Relaxed surfaces of PtNiSn (P63/mmc)

Miller indices refer to the conventional cell with roughly a = 4.3 Å, c = 5.5 Å. A slab's termination, or an adsorbate's site, needn't be the most stable one. Unless it was free, the lattice is the bulk crystal's, which may come from another functional.

A (0001) slab with H added as an adsorbate (1 H, 16 Ni, 16 Pt and 16 Sn atoms), relaxed in r2SCAN with the first 28 atoms held:
49
Lattice="4.3612 7.5538 0 -4.3612 7.5538 0 0 0 23.9428" pbc="T T F"
Sn 0 0.001 5.985
Sn -2.181 3.778 5.985
Sn 2.181 3.778 5.985
Sn 0 7.555 5.985
Pt 0 2.518 7.039
Pt -2.181 6.295 7.039
Pt 2.181 6.295 7.039
Pt 0 10.072 7.039
Ni 0 5.037 7.649
Ni -2.181 8.814 7.649
Ni 2.181 8.814 7.649
Ni 0 12.591 7.649
Pt 0 0 8.651
Pt -2.181 3.777 8.651
Pt 2.181 3.777 8.651
Pt 0 7.554 8.651
Sn 0 2.518 10.031
Ni 0 5.036 10.031
Sn -2.181 6.295 10.031
Sn 2.181 6.295 10.031
Ni -2.181 8.813 10.031
Ni 2.181 8.813 10.031
Sn 0 10.072 10.031
Ni 0 12.59 10.031
Pt 0 0 11.412
Pt -2.181 3.777 11.412
Pt 2.181 3.777 11.412
Pt 0 7.554 11.412
Sn -2.168 8.82 12.691
Sn 2.185 8.814 12.688
Sn 0.004 12.592 12.688
Ni 0.006 2.519 12.843
Sn 0.009 5.04 12.793
Ni -2.176 6.299 12.842
Ni 0.023 10.084 12.785
Ni 2.186 6.297 12.868
Pt -2.141 3.798 14.292
Pt -4.338 7.565 14.273
Pt -0.001 7.566 14.259
Pt -2.169 11.321 14.258
Ni -2.169 8.818 15.239
Ni 2.199 8.783 15.227
Ni -0.015 12.618 15.228
Ni -0.035 5.014 15.478
Sn 0.022 10.083 15.503
Sn 0.017 2.513 15.558
Sn -2.175 6.309 15.558
Sn 2.133 6.266 15.581
H 0.579 5.369 16.834

A (0001) slab with H added as an adsorbate (1 H, 16 Ni, 16 Pt and 16 Sn atoms), relaxed in r2SCAN with the first 32 atoms held:
49
Lattice="4.3612 7.5538 0 -4.3612 7.5538 0 0 0 23.9428" pbc="T T F"
Sn 0 2.511 5.883
Sn -2.181 6.288 5.883
Sn 2.181 6.288 5.883
Sn 0 10.065 5.883
Ni 0 5.029 6.126
Ni -2.181 8.806 6.126
Ni 2.181 8.806 6.126
Ni 0 12.582 6.126
Pt 0 7.547 7.116
Pt -2.181 11.324 7.116
Pt 2.181 11.324 7.116
Pt 0 15.1 7.116
Ni 0 2.518 8.651
Sn 0 5.036 8.651
Ni -2.181 6.295 8.651
Ni 2.181 6.295 8.651
Sn -2.181 8.813 8.651
Sn 2.181 8.813 8.651
Ni 0 10.072 8.651
Sn 0 12.59 8.651
Pt 0 0 10.031
Pt -2.181 3.777 10.031
Pt 2.181 3.777 10.031
Pt 0 7.554 10.031
Sn 0 2.518 11.412
Ni 0 5.036 11.412
Sn -2.181 6.295 11.412
Sn 2.181 6.295 11.412
Ni -2.181 8.813 11.412
Ni 2.181 8.813 11.412
Sn 0 10.072 11.412
Ni 0 12.59 11.412
Pt 0.002 0.045 12.793
Pt -2.143 3.757 12.794
Pt 2.148 3.757 12.797
Pt 0 7.553 12.774
Ni 0.004 4.974 13.8
Ni -2.23 8.847 13.8
Ni 2.239 8.846 13.799
Ni 0.003 12.59 13.766
Pt -2.158 6.307 14.307
Pt 2.166 6.309 14.309
Pt 0.006 10.051 14.316
Pt 0.007 2.52 14.823
Sn 0.005 7.555 15.446
Sn -2.06 11.402 15.471
Sn 2.076 11.398 15.466
Sn 0.005 14.98 15.464
H 0.026 2.533 16.389

A (0001) slab with H added as an adsorbate (1 H, 16 Ni, 16 Pt and 16 Sn atoms), relaxed in r2SCAN with the first 32 atoms held:
49
Lattice="4.3612 7.5538 0 -4.3612 7.5538 0 0 0 23.9428" pbc="T T F"
Sn 0 2.511 5.883
Sn -2.181 6.288 5.883
Sn 2.181 6.288 5.883
Sn 0 10.065 5.883
Ni 0 5.029 6.126
Ni -2.181 8.806 6.126
Ni 2.181 8.806 6.126
Ni 0 12.582 6.126
Pt 0 7.547 7.116
Pt -2.181 11.324 7.116
Pt 2.181 11.324 7.116
Pt 0 15.1 7.116
Ni 0 2.518 8.651
Sn 0 5.036 8.651
Ni -2.181 6.295 8.651
Ni 2.181 6.295 8.651
Sn -2.181 8.813 8.651
Sn 2.181 8.813 8.651
Ni 0 10.072 8.651
Sn 0 12.59 8.651
Pt 0 0 10.031
Pt -2.181 3.777 10.031
Pt 2.181 3.777 10.031
Pt 0 7.554 10.031
Sn 0 2.518 11.412
Ni 0 5.036 11.412
Sn -2.181 6.295 11.412
Sn 2.181 6.295 11.412
Ni -2.181 8.813 11.412
Ni 2.181 8.813 11.412
Sn 0 10.072 11.412
Ni 0 12.59 11.412
Pt 2.18 3.778 12.815
Pt 0.004 7.556 12.784
Pt 4.358 7.555 12.785
Pt 2.18 11.327 12.784
Ni 0.01 5.03 13.809
Ni -2.18 8.826 13.808
Ni 2.181 8.814 13.794
Ni -0.011 12.583 13.808
Pt -2.181 6.295 14.336
Pt 0.008 2.523 14.39
Pt 2.18 6.286 14.394
Pt -0.008 10.076 14.391
Sn -2.18 3.78 15.444
Sn -4.357 7.554 15.444
Sn -0.005 7.553 15.445
Sn -2.18 11.33 15.474
H 2.178 3.784 17.195

A (0001) slab (16 Ni, 16 Pt and 16 Sn atoms), relaxed in r2SCAN with the first 32 atoms held:
48
Lattice="4.3612 7.5538 0 -4.3612 7.5538 0 0 0 23.9428" pbc="T T F"
Sn 0 2.511 5.883
Sn -2.181 6.288 5.883
Sn 2.181 6.288 5.883
Sn 0 10.065 5.883
Ni 0 5.029 6.126
Ni -2.181 8.806 6.126
Ni 2.181 8.806 6.126
Ni 0 12.582 6.126
Pt 0 7.547 7.116
Pt -2.181 11.324 7.116
Pt 2.181 11.324 7.116
Pt 0 15.1 7.116
Ni 0 2.518 8.651
Sn 0 5.036 8.651
Ni -2.181 6.295 8.651
Ni 2.181 6.295 8.651
Sn -2.181 8.813 8.651
Sn 2.181 8.813 8.651
Ni 0 10.072 8.651
Sn 0 12.59 8.651
Pt 0 0 10.031
Pt -2.181 3.777 10.031
Pt 2.181 3.777 10.031
Pt 0 7.554 10.031
Sn 0 2.518 11.412
Ni 0 5.036 11.412
Sn -2.181 6.295 11.412
Sn 2.181 6.295 11.412
Ni -2.181 8.813 11.412
Ni 2.181 8.813 11.412
Sn 0 10.072 11.412
Ni 0 12.59 11.412
Pt 0 0.001 12.791
Pt -2.179 3.776 12.791
Pt 2.179 3.776 12.791
Pt 0.001 7.554 12.792
Ni 0.001 5.037 13.788
Ni -2.179 8.812 13.788
Ni 2.181 8.812 13.788
Ni 0.001 12.59 13.789
Pt 0.002 2.518 14.386
Pt -2.18 6.294 14.39
Pt 2.182 6.294 14.389
Pt 0.001 10.072 14.389
Sn 0.001 0.001 15.454
Sn -2.178 3.776 15.454
Sn 0.002 7.554 15.456
Sn -2.18 11.33 15.454
